Relaxed point defects in SrHfO3 (I4/mcm)

Each is one defect in a periodic cell, named by the atoms that it adds and removes. Nearby atoms may have rearranged, and its site needn't be the most stable one. Unless it was free, the lattice is the bulk crystal's, which may come from another functional.

One interstitial Cu atom (CuHf12O36Sr12, charge +3), relaxed in r2SCAN:
61
Lattice="2.8712 -8.6136 -4.1476 8.6136 -2.8712 4.1476 -2.8712 -8.6136 4.1476" pbc="T T T"
Hf 2.897 -8.637 -4.091
Sr 5.713 -8.613 -2.093
O 2.875 -8.507 -2.092
Sr 2.942 -11.456 -2.038
O 6.93 -7.446 -0.153
O 6.914 -13.149 -0.133
O 1.691 -10.284 -0.077
O 1.695 -4.546 -0.058
O 1.145 -1.668 -0.138
O 1.699 -16.053 -0.03
Hf 2.879 -14.352 0.025
O 1.223 -13.111 -0.028
Hf -0.011 -11.456 0.024
Hf 5.695 -11.444 0.018
O 7.451 -10.315 0.005
O 4.567 -9.752 -0.022
Hf 2.868 -8.596 -0.002
O 1.17 -7.441 0.019
Hf 0.043 -5.747 -0.021
O 4.043 -12.647 0.055
Hf 8.566 -8.571 0.054
O 4.046 -6.908 0.074
Sr 2.78 -11.532 2.024
Sr 5.737 -8.553 2.036
Sr 2.795 -5.736 2.035
O 5.895 -17.321 2.072
Sr 0.086 -14.274 2.119
O 2.759 -14.319 2.073
Sr 5.774 -14.313 2.071
O 8.487 -14.295 2.079
O 0.106 -11.49 2.071
Sr 8.613 -11.509 2.108
O 5.746 -11.446 2.087
O 2.862 -8.685 2.088
Sr 0.024 -8.579 2.089
O 8.606 -8.617 2.057
O 5.864 -5.766 2.065
Sr 8.576 -5.751 2.071
O 0.086 -5.746 2.082
O 2.78 -2.833 2.062
Sr 5.314 -3.247 2.177
O 7.476 -18.343 3.853
Hf 2.877 -14.349 4.12
O 4.581 -13.165 4.089
Hf -0.013 -11.453 4.119
Hf 5.785 -11.493 4.09
O 6.901 -9.749 4.139
Hf 2.84 -8.555 4.088
O 4.587 -7.448 4.102
Hf 5.74 -5.724 4.146
O 6.897 -15.511 4.202
O 1.643 -12.695 4.171
O 1.167 -9.752 4.174
O 6.892 -4 4.189
O 7.42 -12.619 4.3
O 1.721 -6.911 4.281
O 7.438 -6.914 4.275
O 4.004 -10.332 4.441
Sr 6.166 -8.201 6.112
O 5.583 -11.353 6.22
Cu 4.303 -10.03 6.22

One interstitial Cu atom (CuHf12O36Sr12, charge -1), loosely relaxed in r2SCAN:
61
Lattice="2.8712 -8.6136 -4.1476 8.6136 -2.8712 4.1476 -2.8712 -8.6136 4.1476" pbc="T T T"
Sr 2.92 -11.351 -2.102
O 3.019 -8.742 -2.106
Sr 5.702 -8.634 -2.102
O 1.636 -15.951 -0.104
O 6.902 -13.178 -0.057
O 7.43 -10.33 -0.053
Hf 2.885 -8.596 -0.088
O 1.176 -7.413 -0.105
O 1.696 -4.546 -0.123
Hf 2.913 -14.316 -0.025
O 1.231 -13.093 0.03
O 4.005 -12.576 0.028
O 1.712 -10.281 0.007
O 6.927 -7.456 -0.039
O 4.04 -6.887 -0.039
Hf 5.706 -11.463 0.069
O 4.602 -9.741 0.056
O 1.145 -1.681 0.085
O 10.203 -9.862 0.756
O 5.552 -17.032 2.003
O 2.914 -14.379 2.041
O 8.621 -14.344 2.048
O -0.026 -11.387 2.046
Sr 8.634 -11.442 2.003
Sr 0.005 -8.585 1.992
O 2.818 -8.503 2.025
Sr 2.815 -5.758 1.981
O 0.096 -5.669 2.037
Sr 5.764 -14.358 2.117
Sr 0.147 -14.253 2.099
Sr 2.848 -11.47 2.071
O 5.74 -11.46 2.103
Sr 5.768 -8.632 2.06
O 8.351 -8.488 2.06
O 5.731 -5.774 2.051
Sr 8.607 -5.769 2.099
Sr 5.351 -3.25 2.142
O 2.83 -2.887 2.067
O 7.473 -12.614 3.953
O 4.001 -10.277 4.036
Hf 5.838 -17.317 4.103
O 6.956 -15.56 4.126
Hf 2.915 -14.402 4.111
Hf 8.598 -14.279 4.141
O 1.659 -12.675 4.076
Hf -0.067 -11.408 4.116
O 1.131 -9.718 4.102
Hf 8.634 -8.6 4.052
Hf 2.831 -8.542 4.072
O 4.599 -7.453 4.129
O 1.749 -6.799 4.058
Hf 5.734 -5.744 4.135
O 6.892 -4.041 4.071
O 4.575 -13.176 4.156
O 6.93 -9.772 4.237
O 7.446 -6.884 4.233
Hf 5.743 -11.468 4.283
Cu 4.147 -9.887 6.046
Sr 6.182 -8.237 6.144
O 6.221 -11.977 6.194
Hf 5.635 -11.352 8.123

One interstitial Cu atom (CuHf12O36Sr12, atomic moments summing to 0.7 μB), loosely relaxed in r2SCAN:
61
Lattice="2.8712 -8.6136 -4.1476 8.6136 -2.8712 4.1476 -2.8712 -8.6136 4.1476" pbc="T T T"
Sr 2.943 -11.375 -2.102
O 3.062 -8.766 -2.093
Sr 5.728 -8.631 -2.085
O 1.655 -15.978 -0.081
O 6.909 -13.175 -0.121
O 7.436 -10.319 -0.055
Hf 2.883 -8.606 -0.063
O 6.908 -7.457 -0.063
O 1.188 -7.407 -0.145
O 1.701 -4.543 -0.086
Hf 2.907 -14.325 -0.019
O 1.229 -13.105 -0.007
O 4.016 -12.595 0.014
Hf 5.71 -11.463 0.038
O 1.715 -10.297 -0.03
O 4.046 -6.895 -0.015
O 1.147 -1.683 0
O 4.594 -9.757 0.104
O 10.214 -9.861 0.655
O 5.619 -17.054 2.031
O 2.869 -14.354 2.041
Sr 8.623 -11.458 2.013
O 0.018 -11.416 2.05
Sr -0.043 -8.574 2.018
Sr 5.777 -8.586 2.045
O 2.788 -8.528 2.035
Sr 2.805 -5.769 1.995
O 5.8 -5.765 2.049
O 0.092 -5.731 2.037
Sr 5.771 -14.375 2.085
Sr 0.124 -14.258 2.106
O 8.547 -14.334 2.05
Sr 2.835 -11.479 2.05
O 5.804 -11.512 2.078
O 8.367 -8.446 2.06
Sr 8.595 -5.725 2.085
Sr 5.362 -3.245 2.149
O 2.821 -2.841 2.06
Hf 8.554 -20.014 4.097
Hf 5.793 -17.261 4.141
Hf 2.909 -14.387 4.106
Hf 8.61 -14.3 4.139
O 4.597 -13.196 4.102
O 1.662 -12.675 4.105
O 7.49 -12.606 4.064
Hf -0.042 -11.421 4.114
O 4.022 -10.306 4.087
O 1.14 -9.724 4.121
Hf 8.637 -8.596 4.058
Hf 2.83 -8.549 4.071
O 4.597 -7.457 4.104
O 1.746 -6.822 4.105
Hf 5.736 -5.742 4.133
O 6.891 -4.033 4.117
O 6.945 -15.541 4.152
Hf 5.764 -11.492 4.166
O 6.922 -9.77 4.186
O 7.442 -6.887 4.274
Cu 4.156 -9.88 6.041
Sr 6.181 -8.241 6.121
O 5.96 -11.741 6.195

One interstitial Cu atom (CuHf12O36Sr12, charge +2, atomic moments summing to 0.9 μB), loosely relaxed in r2SCAN:
61
Lattice="2.8712 -8.6136 -4.1476 8.6136 -2.8712 4.1476 -2.8712 -8.6136 4.1476" pbc="T T T"
Hf 2.891 -8.611 -4.127
Sr 2.932 -11.427 -2.05
O 2.815 -8.589 -2.103
O 6.911 -13.156 -0.12
O 6.907 -7.455 -0.091
O 1.71 -4.565 -0.056
O 1.137 -1.682 -0.088
O 1.72 -16.047 0.016
Hf 2.899 -14.34 0.013
O 1.212 -13.125 -0.017
O 4.035 -12.622 0.022
Hf -0.004 -11.439 0.006
Hf 5.705 -11.444 0.004
O 1.714 -10.298 -0.004
O 7.453 -10.311 0.014
O 4.582 -9.743 -0.044
Hf 2.872 -8.592 -0.018
Hf 8.59 -8.572 0.018
O 1.161 -7.443 0.006
O 4.029 -6.888 -0.031
Hf 0.038 -5.742 -0.04
Sr 5.736 -8.566 2.048
O 8.631 -8.583 2.047
Sr 2.812 -5.759 2.015
O 5.774 -5.787 2.049
O 2.812 -2.84 2.041
O 5.779 -17.311 2.057
Sr 2.878 -17.225 2.051
Sr 0.063 -14.294 2.057
O 2.852 -14.31 2.06
Sr 5.769 -14.318 2.056
O 8.585 -14.268 2.06
O 0.019 -11.491 2.05
Sr 2.81 -11.504 2.055
O 5.727 -11.471 2.065
Sr 8.619 -11.49 2.061
Sr -0.004 -8.573 2.061
O 2.928 -8.601 2.068
O 0.059 -5.732 2.07
Sr 5.328 -3.229 2.158
O 7.478 -18.337 3.965
O 6.898 -15.487 4.127
Hf 2.876 -14.359 4.105
O 4.587 -13.183 4.129
O 1.66 -12.674 4.126
Hf -0.027 -11.46 4.097
Hf 5.767 -11.484 4.095
O 1.154 -9.754 4.097
O 6.904 -9.744 4.095
Hf 2.854 -8.575 4.091
Hf 5.743 -5.719 4.128
O 6.898 -4.004 4.086
O 7.449 -12.601 4.205
O 4.588 -7.437 4.17
O 1.735 -6.892 4.198
O 7.446 -6.899 4.228
O 4.008 -10.332 4.299
Sr 6.16 -8.212 6.097
Sr 5.719 -14.35 6.199
O 5.706 -11.356 6.203
Cu 4.307 -10.026 6.207

One interstitial Cl atom (ClHf12O36Sr12, charge -1), loosely relaxed in r2SCAN:
61
Lattice="2.8712 -8.6136 -4.1476 8.6136 -2.8712 4.1476 -2.8712 -8.6136 4.1476" pbc="T T T"
Sr 2.967 -11.376 -2.067
O 3.08 -8.697 -2.087
Sr 5.759 -8.63 -2.035
O 1.668 -4.524 -0.255
O 1.591 -15.92 -0.234
O 7.407 -10.292 -0.247
O 6.912 -13.185 -0.129
O 1.71 -10.28 -0.097
O 1.191 -7.391 -0.092
Hf 2.935 -14.351 -0.012
O 1.266 -13.069 0.049
Hf 2.877 -8.6 -0.018
O 4.038 -6.915 0.046
Hf 5.74 -11.471 0.053
O 4.561 -9.808 0.091
O 6.886 -7.47 0.118
O 1.179 -1.651 0.09
O 4.084 -12.663 0.22
O 10.184 -9.879 0.692
O 5.329 -16.679 2.046
O 2.834 -14.561 2.039
Sr 5.773 -14.293 2.019
O 8.578 -14.337 2.044
Sr 2.777 -11.428 2.045
Sr 8.654 -11.414 2.011
Sr -0.033 -8.576 2.013
Sr 2.786 -5.792 1.992
O 5.784 -5.701 2.048
O 0.136 -5.523 2.034
Sr 0.134 -14.323 2.077
O 6.039 -11.448 2.051
O 0.046 -11.261 2.054
Sr 5.699 -8.665 2.119
O 2.716 -8.566 2.057
O 8.301 -8.596 2.058
Sr 8.583 -5.764 2.073
Sr 5.319 -3.232 2.066
O 2.74 -3.023 2.058
O 4.146 -10.241 3.659
O 1.691 -6.914 3.941
O 4.546 -13.153 4.009
O 1.62 -12.733 4.041
O 7.487 -12.605 4.011
Hf 8.632 -8.593 4.037
Hf 5.755 -17.236 4.084
Hf 2.908 -14.419 4.102
Hf 8.597 -14.272 4.139
Hf -0.057 -11.443 4.108
O 4.589 -7.427 4.148
Hf 5.742 -5.714 4.115
O 6.892 -4.014 4.11
O 6.964 -15.556 4.211
Hf 5.752 -11.466 4.176
Hf 2.897 -8.611 4.197
O 7.442 -6.874 4.213
O 1.265 -9.87 4.32
O 6.958 -9.779 4.345
Sr 6.23 -8.177 6.134
O 6.043 -11.946 6.174
Cl 4.291 -9.928 6.381
Hf 5.689 -11.415 8.238

One interstitial Cl atom (ClHf12O36Sr12, charge +1), loosely relaxed in r2SCAN:
61
Lattice="2.8712 -8.6136 -4.1476 8.6136 -2.8712 4.1476 -2.8712 -8.6136 4.1476" pbc="T T T"
Cl 4.214 -10.122 -2.691
O 2.428 -8.142 -2.044
Sr 2.431 -11.892 -1.856
O 4.511 -9.837 -0.541
O 1.21 -1.639 -0.291
O 4.063 -12.701 -0.068
Hf 5.777 -11.529 -0.076
O 1.662 -10.289 -0.057
Hf 2.803 -8.567 -0.071
Hf 2.867 -14.401 0.036
O 7.426 -10.266 0.005
Hf 8.631 -8.584 0.035
O 4.071 -6.915 0.013
Hf 0.008 -5.76 0.025
O 1.207 -13.141 0.101
O 1.707 -4.544 0.077
O 1.694 -16.077 0.159
O 6.944 -7.406 0.193
O 6.924 -13.183 0.256
O 1.16 -7.425 0.312
Sr 2.919 -11.452 1.992
O 5.569 -11.325 2.021
O 3.063 -8.814 2.016
O 5.723 -17.04 2.072
Sr 3.225 -16.936 2.128
O 8.59 -14.516 2.11
O 3.075 -14.433 2.096
Sr -0.013 -14.291 2.089
Sr 5.769 -14.341 2.125
O -0.008 -11.423 2.105
Sr 8.554 -11.448 2.115
O 8.773 -8.7 2.104
Sr 5.723 -8.637 2.078
Sr 2.891 -5.782 2.104
Sr 8.535 -5.775 2.073
O -0.222 -5.743 2.111
O 5.668 -5.57 2.095
O 3.338 -3.275 2.091
Sr -0.082 -8.63 2.166
O 7.467 -18.279 3.938
O 1.777 -12.647 3.896
O 6.906 -9.768 4.046
O 4.564 -7.428 4.048
O 1.667 -6.974 3.999
O 7.427 -12.619 4.077
Hf 5.722 -11.458 4.143
Hf 2.894 -8.632 4.095
O 7.421 -6.921 4.096
Hf 8.506 -19.932 4.188
Hf 2.893 -14.333 4.179
Hf 8.551 -14.327 4.22
O 4.607 -13.181 4.197
Hf 0.151 -11.572 4.185
O 1.171 -9.782 4.219
Hf 5.724 -5.718 4.167
O 6.929 -4.014 4.204
O 6.87 -15.471 4.252
O 4.024 -10.315 4.28
Sr 5.695 -8.616 6.11
Sr 2.927 -11.491 6.233
O 5.794 -11.407 6.233

One interstitial Cl atom (ClHf12O36Sr12, charge +3), loosely relaxed in r2SCAN:
61
Lattice="2.8712 -8.6136 -4.1476 8.6136 -2.8712 4.1476 -2.8712 -8.6136 4.1476" pbc="T T T"
Hf 2.879 -8.644 -4.122
Sr 2.932 -11.506 -2.085
O 2.956 -8.619 -2.085
Sr 5.687 -8.586 -2.068
O 1.707 -16.055 -0.081
O 1.714 -10.326 -0.062
O 7.47 -10.32 -0.066
O 1.144 -1.734 -0.05
Hf 2.877 -14.353 -0.003
O 1.159 -13.193 -0.049
O 6.899 -13.191 -0.028
Hf 5.74 -11.45 -0.038
O 4.597 -9.748 0.038
Hf 2.889 -8.587 -0.032
O 1.161 -7.467 -0.047
O 6.902 -7.458 -0.009
O 4.007 -6.886 -0.008
Hf 5.702 -5.755 0.013
Hf 0.041 -5.723 -0.024
O 1.738 -4.597 -0.01
Hf 2.853 -2.894 0.019
O 4.041 -12.651 0.073
Hf 0.076 -11.442 0.075
Hf 8.582 -8.678 0.065
Sr 5.33 -13.933 1.986
Sr 0.004 -8.635 2.038
O 8.658 -8.526 2.047
O 5.842 -17.18 2.067
Cl 7.177 -15.789 2.057
Sr 0.042 -14.371 2.078
O 8.514 -14.41 2.064
O 2.826 -14.347 2.077
O 0.006 -11.531 2.066
Sr 2.864 -11.46 2.09
Sr 8.553 -11.466 2.124
O 5.748 -11.439 2.067
O 2.865 -8.557 2.07
Sr 5.742 -8.638 2.072
O 5.689 -5.834 2.089
O 0.052 -5.744 2.062
Sr 2.833 -5.722 2.057
O 2.787 -2.866 2.072
O 6.874 -15.488 3.923
Hf 5.743 -11.479 4.142
O 4.036 -10.287 4.105
O 6.97 -9.81 4.093
Hf 2.789 -8.655 4.06
O 7.457 -6.889 4.145
Hf 5.781 -5.667 4.068
O 7.462 -18.387 4.169
O 4.515 -13.15 4.198
O 7.446 -12.676 4.169
O 1.711 -12.625 4.183
O 1.151 -9.765 4.193
O 1.721 -6.898 4.189
O 6.886 -4.026 4.195
O 4.613 -7.478 4.373
Sr 5.749 -14.33 6.206
Sr 2.936 -11.491 6.156
O 5.741 -11.521 6.216
Sr 6.166 -9.031 6.308

One interstitial Cl atom (ClHf12O36Sr12, atomic moments summing to 0.8 μB), loosely relaxed in r2SCAN:
61
Lattice="2.8712 -8.6136 -4.1476 8.6136 -2.8712 4.1476 -2.8712 -8.6136 4.1476" pbc="T T T"
Cl 4.149 -10.188 -2.736
O 2.502 -8.187 -2.05
Sr 2.4 -11.933 -1.866
O 4.039 -12.662 -0.066
O 1.688 -10.299 -0.083
Hf 2.847 -8.579 -0.069
Hf 2.866 -14.388 0.04
O 1.169 -13.19 -0.034
Hf 5.766 -11.496 -0.047
O 7.47 -10.298 0.036
O 4.601 -9.748 0.017
Hf 8.648 -8.615 0.027
O 4.046 -6.872 0.011
Hf 0.002 -5.775 0.008
Hf 5.733 -5.694 0.031
O 1.686 -4.527 0.033
O 1.719 -16.074 0.131
Hf -0.046 -11.458 0.091
O 6.954 -7.396 0.101
O 6.887 -13.233 0.162
O 1.13 -7.438 0.161
Sr 2.909 -11.452 2.006
Sr 8.433 -5.883 2.044
O 5.76 -17.155 2.084
Sr 3.166 -16.976 2.122
O 2.967 -14.354 2.101
O 8.542 -14.399 2.116
Sr -0.002 -14.319 2.069
Sr 5.765 -14.306 2.12
O 0.249 -11.575 2.083
O 5.716 -11.542 2.075
Sr 8.597 -11.48 2.136
Sr 0.03 -8.573 2.138
O 2.827 -8.632 2.055
Sr 5.71 -8.632 2.051
O 8.692 -8.626 2.095
O -0.086 -5.807 2.101
Sr 2.871 -5.735 2.108
O 5.7 -5.679 2.1
O 3.294 -3.201 2.112
O -1.584 -10.181 3.359
O 6.896 -9.77 4.039
Hf 8.561 -20.007 4.141
O 7.495 -18.292 4.063
O 1.793 -12.596 4.058
O 4.017 -10.316 4.084
Hf 2.883 -8.619 4.106
O 4.575 -7.456 4.087
O 6.891 -15.48 4.247
O 4.599 -13.181 4.237
Hf 0.089 -11.517 4.155
Hf 5.734 -11.465 4.161
O 1.161 -9.753 4.241
O 1.7 -6.914 4.16
O 7.388 -6.95 4.171
Hf 5.695 -5.723 4.167
O 6.938 -4.045 4.153
O 7.453 -12.62 4.256
Sr 2.907 -11.461 6.199
O 5.639 -11.212 6.21
Sr 5.676 -8.633 6.158

One interstitial Cl atom (ClHf12O36Sr12, charge +2, atomic moments summing to 0.9 μB), loosely relaxed in r2SCAN:
61
Lattice="2.8712 -8.6136 -4.1476 8.6136 -2.8712 4.1476 -2.8712 -8.6136 4.1476" pbc="T T T"
Cl 4.241 -10.076 -2.451
O 2.522 -8.264 -2.06
Sr 2.418 -11.916 -1.913
O 4.572 -9.77 -0.436
O 4.051 -12.671 -0.068
O 1.139 -1.714 -0.05
Hf 2.868 -14.388 0.023
Hf 5.766 -11.51 -0.008
O 1.692 -10.307 -0.04
O 7.434 -10.277 -0.003
Hf 2.828 -8.583 0.017
Hf 8.634 -8.589 0.038
O 4.057 -6.91 0.017
Hf 0.011 -5.759 -0.005
Hf 5.755 -5.718 0.029
O 1.714 -4.562 0.043
O 1.697 -16.085 0.124
O 1.199 -13.14 0.085
O 6.909 -13.16 0.196
O 1.173 -7.45 0.227
O 6.954 -7.395 0.187
Sr 2.922 -11.481 2.003
O 5.559 -11.304 2.031
O 3.059 -8.817 2.038
O 5.733 -17.045 2.077
Sr 3.25 -16.9 2.106
O 8.588 -14.499 2.082
O 3.044 -14.413 2.087
Sr 0.007 -14.311 2.079
Sr 5.787 -14.348 2.116
Sr 8.572 -11.469 2.087
O -0.108 -11.362 2.102
O 8.784 -8.744 2.09
Sr -0.073 -8.615 2.135
Sr 5.748 -8.609 2.105
O -0.174 -5.752 2.087
Sr 2.867 -5.76 2.1
Sr 8.575 -5.74 2.061
O 5.629 -5.542 2.079
O 3.223 -3.188 2.075
O 7.468 -18.312 3.944
O 1.754 -12.638 3.9
O 7.428 -12.628 4.016
O 4.549 -7.417 4.049
O 1.668 -6.966 4.029
O 7.402 -6.938 4.042
Hf 8.523 -19.955 4.113
Hf 0.128 -11.561 4.127
Hf 5.728 -11.467 4.133
O 6.912 -9.778 4.079
Hf 2.893 -8.631 4.115
Hf 5.72 -5.715 4.134
O 6.889 -15.486 4.238
Hf 8.556 -14.324 4.19
O 4.594 -13.174 4.171
O 1.161 -9.782 4.202
O 6.914 -4.009 4.183
O 4.045 -10.304 4.331
Sr 5.68 -8.6 6.109
Sr 2.894 -11.481 6.234
O 5.85 -11.519 6.235

One interstitial Zn atom (Hf12O36Sr12Zn, charge +2), loosely relaxed in r2SCAN:
61
Lattice="2.8712 -8.6136 -4.1476 8.6136 -2.8712 4.1476 -2.8712 -8.6136 4.1476" pbc="T T T"
O 2.719 -8.49 -2.112
Sr 2.942 -11.423 -2.043
O 4.578 -9.742 -0.169
O 4.015 -6.876 -0.072
O 1.705 -4.555 -0.101
Hf 0.021 -17.221 0.014
O 1.719 -16.031 -0.013
Hf 2.917 -14.335 0.016
O 6.911 -13.156 -0.018
O 4.032 -12.604 0.049
Hf -0.003 -11.434 0.01
Hf 5.706 -11.438 0.006
O 1.716 -10.285 0.007
O 7.471 -10.327 -0.031
Hf 2.878 -8.588 -0.025
Hf 8.584 -8.569 0.031
Hf 0.044 -5.747 -0.04
O 1.143 -1.674 0.031
O 1.22 -13.12 0.083
O 6.897 -7.469 0.05
O 1.176 -7.434 0.133
Sr 2.914 -17.204 2.048
Sr 5.759 -14.365 2.048
Sr 0.032 -14.317 2.043
Sr 8.636 -11.48 2.05
Sr -0.055 -8.593 2.049
Sr 2.803 -5.752 1.988
O 2.862 -2.933 2.038
O 5.678 -17.209 2.054
O 2.974 -14.426 2.063
O 8.676 -14.332 2.068
Sr 2.833 -11.478 2.053
O -0.064 -11.378 2.052
O 5.652 -11.344 2.065
O 3.033 -8.656 2.058
O 8.701 -8.722 2.053
Sr 5.724 -8.588 2.083
O 5.661 -5.761 2.056
O 0.043 -5.615 2.074
Sr 5.318 -3.292 2.144
O 7.501 -18.304 3.905
O 1.67 -12.669 4.044
Hf 2.877 -14.372 4.107
O 4.594 -13.204 4.132
O 7.447 -12.602 4.075
Hf -0.021 -11.457 4.099
Hf 5.76 -11.495 4.091
O 1.143 -9.741 4.086
Hf 2.839 -8.572 4.072
O 1.752 -6.873 4.068
O 7.444 -6.911 4.136
Hf 5.734 -5.739 4.137
O 6.901 -4.018 4.078
O 6.894 -15.482 4.15
O 6.908 -9.752 4.166
O 4.596 -7.465 4.227
O 3.969 -10.356 4.309
Sr 5.733 -14.315 6.227
O 5.741 -11.46 6.197
Zn 4.276 -9.997 6.178
Sr 6.203 -8.2 6.158

One interstitial Zn atom (Hf12O36Sr12Zn), loosely relaxed in r2SCAN:
61
Lattice="2.8712 -8.6136 -4.1476 8.6136 -2.8712 4.1476 -2.8712 -8.6136 4.1476" pbc="T T T"
Sr 2.948 -11.359 -2.104
O 3.025 -8.785 -2.1
Sr 5.718 -8.632 -2.09
O 1.627 -15.946 -0.107
O 6.896 -13.182 -0.083
O 7.452 -10.342 -0.059
Hf 2.89 -8.607 -0.073
O 1.185 -7.418 -0.078
O 4.041 -6.893 -0.055
O 1.695 -4.539 -0.11
Hf 2.921 -14.318 -0.023
O 1.251 -13.085 0.026
O 4.016 -12.583 0.03
Hf 5.709 -11.458 0.041
O 1.72 -10.289 0.018
O 4.618 -9.742 0.03
Hf 8.676 -8.671 0.007
O 6.914 -7.468 -0.021
O 1.144 -1.661 0.029
O 10.187 -9.873 0.788
O 5.5 -17.041 2.003
O 2.922 -14.406 2.031
O 8.621 -14.31 2.046
Sr 8.648 -11.467 2.002
O -0.054 -11.404 2.034
Sr -0.06 -8.574 2.007
O 2.914 -8.572 2.04
Sr 5.765 -8.597 2.043
Sr 2.801 -5.765 1.954
O 5.731 -5.779 2.044
O 0.098 -5.673 2.034
O 2.832 -2.867 2.048
Sr 5.767 -14.404 2.076
Sr 0.144 -14.233 2.1
Sr 2.843 -11.466 2.064
O 5.728 -11.434 2.087
O 8.35 -8.455 2.066
Sr 8.594 -5.735 2.101
Sr 5.326 -3.28 2.119
O 7.497 -12.603 3.992
O 1.755 -6.814 4.022
Hf 8.521 -19.976 4.075
O 6.964 -15.569 4.098
Hf 2.916 -14.406 4.095
Hf 8.613 -14.292 4.136
O 4.598 -13.207 4.102
O 1.656 -12.68 4.058
Hf -0.064 -11.409 4.099
O 1.13 -9.722 4.054
Hf 8.642 -8.601 4.052
Hf 2.814 -8.539 4.071
Hf 5.731 -5.741 4.131
O 6.881 -4.028 4.052
Hf 5.784 -11.513 4.176
O 6.919 -9.769 4.221
O 4.604 -7.471 4.177
O 7.446 -6.878 4.243
O 3.989 -10.329 4.251
Sr 6.256 -8.171 6.129
O 6.033 -11.822 6.174
Zn 4.196 -9.869 6.163

One interstitial Zn atom (Hf12O36Sr12Zn, charge -2), loosely relaxed in r2SCAN:
61
Lattice="2.8712 -8.6136 -4.1476 8.6136 -2.8712 4.1476 -2.8712 -8.6136 4.1476" pbc="T T T"
Sr 2.742 -11.494 -2.076
O 2.94 -8.673 -2.07
O 1.706 -16.074 -0.087
O 1.178 -13.213 -0.07
O 6.884 -13.157 -0.076
Hf 5.786 -11.405 -0.069
O 1.701 -10.36 -0.057
O 1.182 -7.457 -0.072
O 1.709 -4.569 -0.052
O 1.145 -1.738 -0.065
Hf 2.875 -14.354 -0.004
O 7.451 -10.273 -0.006
Hf 2.841 -8.667 0.023
O 7.009 -7.352 -0.012
O 4.036 -6.91 0.038
O 4.041 -12.632 0.075
Hf 11.444 -11.557 0.055
O 4.601 -9.739 0.052
Hf 5.706 -5.725 0.054
Sr 5.36 -13.919 1.912
Sr 8.602 -11.539 2.045
Sr 0.09 -8.725 2.048
O 2.596 -8.743 2.046
Sr 5.914 -8.733 1.97
Sr 2.855 -5.746 2.04
O 5.917 -5.529 2.04
O 5.605 -17.465 2.081
Sr 3.003 -17.209 2.065
Zn 7.152 -15.815 2.066
Sr 0.024 -14.342 2.096
O 2.799 -14.341 2.07
O 8.774 -14.099 2.054
Sr 2.78 -11.374 2.079
O 5.826 -11.449 2.062
O 0.274 -11.348 2.086
O 8.438 -8.823 2.1
O 0.08 -5.751 2.068
O 2.806 -2.81 2.057
Sr 8.44 -5.616 2.169
O 4.424 -7.306 3.162
O 4.498 -13.092 4.045
Hf 8.48 -14.469 4.135
Hf 5.743 -11.48 4.142
Hf 0.031 -11.425 4.11
O 4.107 -10.227 4.069
Hf 8.654 -8.626 4.086
Hf 3.001 -8.501 4.133
Hf 5.591 -5.882 4.138
O 6.909 -4.077 4.134
O 7.476 -18.419 4.219
Hf 5.891 -17.088 4.16
O 7.374 -12.742 4.205
O 1.69 -12.636 4.205
O 6.99 -9.872 4.244
O 1.171 -9.731 4.196
O 7.347 -7.002 4.152
O 1.699 -6.878 4.211
O 7.062 -15.657 5.122
O 5.663 -11.508 6.22
Sr 2.888 -11.427 6.237
Sr 6.138 -9.035 6.376

One interstitial Zn atom (Hf12O36Sr12Zn, charge -4), loosely relaxed in r2SCAN:
61
Lattice="2.8712 -8.6136 -4.1476 8.6136 -2.8712 4.1476 -2.8712 -8.6136 4.1476" pbc="T T T"
Sr 2.721 -11.511 -2.068
O 2.877 -8.623 -2.057
Sr 2.884 -5.76 -2.058
O 1.715 -16.095 -0.056
O 6.89 -13.122 -0.059
Hf 5.796 -11.396 -0.081
O 1.711 -10.349 -0.06
O 1.725 -4.585 -0.063
Hf 2.872 -14.354 -0.006
O 1.196 -13.212 0.046
O 4.03 -12.611 0.046
O 7.444 -10.272 0.003
O 4.62 -9.714 -0.039
Hf 2.844 -8.671 0.044
O 1.192 -7.451 0.027
O 1.125 -1.766 0.026
Hf 11.433 -11.569 0.07
O 6.978 -7.364 0.076
O 4.02 -6.894 0.05
Hf 5.711 -5.731 0.067
Sr 5.293 -13.848 1.897
O 8.867 -14.086 2.043
Sr 8.624 -11.543 2.04
Sr 5.953 -8.745 1.96
Sr 2.861 -5.718 2.046
O 5.852 -5.469 2.041
O 2.865 -2.859 2.045
O 5.496 -17.487 2.092
Sr 3.025 -17.195 2.058
Zn 7.175 -15.791 2.067
O 2.817 -14.429 2.072
Sr 2.741 -11.362 2.077
O 5.773 -11.395 2.051
O 0.211 -11.276 2.083
O 8.504 -8.883 2.095
O 2.662 -8.817 2.053
Sr 0.131 -8.732 2.057
O 0.057 -5.662 2.064
Sr 8.403 -5.605 2.176
O 4.431 -7.304 3.118
Hf 5.943 -17.026 4.101
Hf 8.41 -14.531 4.078
O 4.498 -13.093 4.076
O 7.378 -12.72 4.117
O 1.681 -12.642 4.109
Hf 5.744 -11.482 4.142
Hf 0.03 -11.422 4.092
Hf 8.647 -8.62 4.069
O 7.379 -6.988 4.059
O 1.678 -6.881 4.089
O 6.914 -4.077 4.128
O 7.468 -18.456 4.196
O 4.109 -10.245 4.165
O 6.99 -9.871 4.209
O 1.163 -9.744 4.198
Hf 3.075 -8.435 4.202
Hf 5.543 -5.94 4.186
O 7.055 -15.66 5.165
O 5.716 -11.568 6.232
Sr 2.863 -11.421 6.242
Sr 6.195 -9.115 6.389
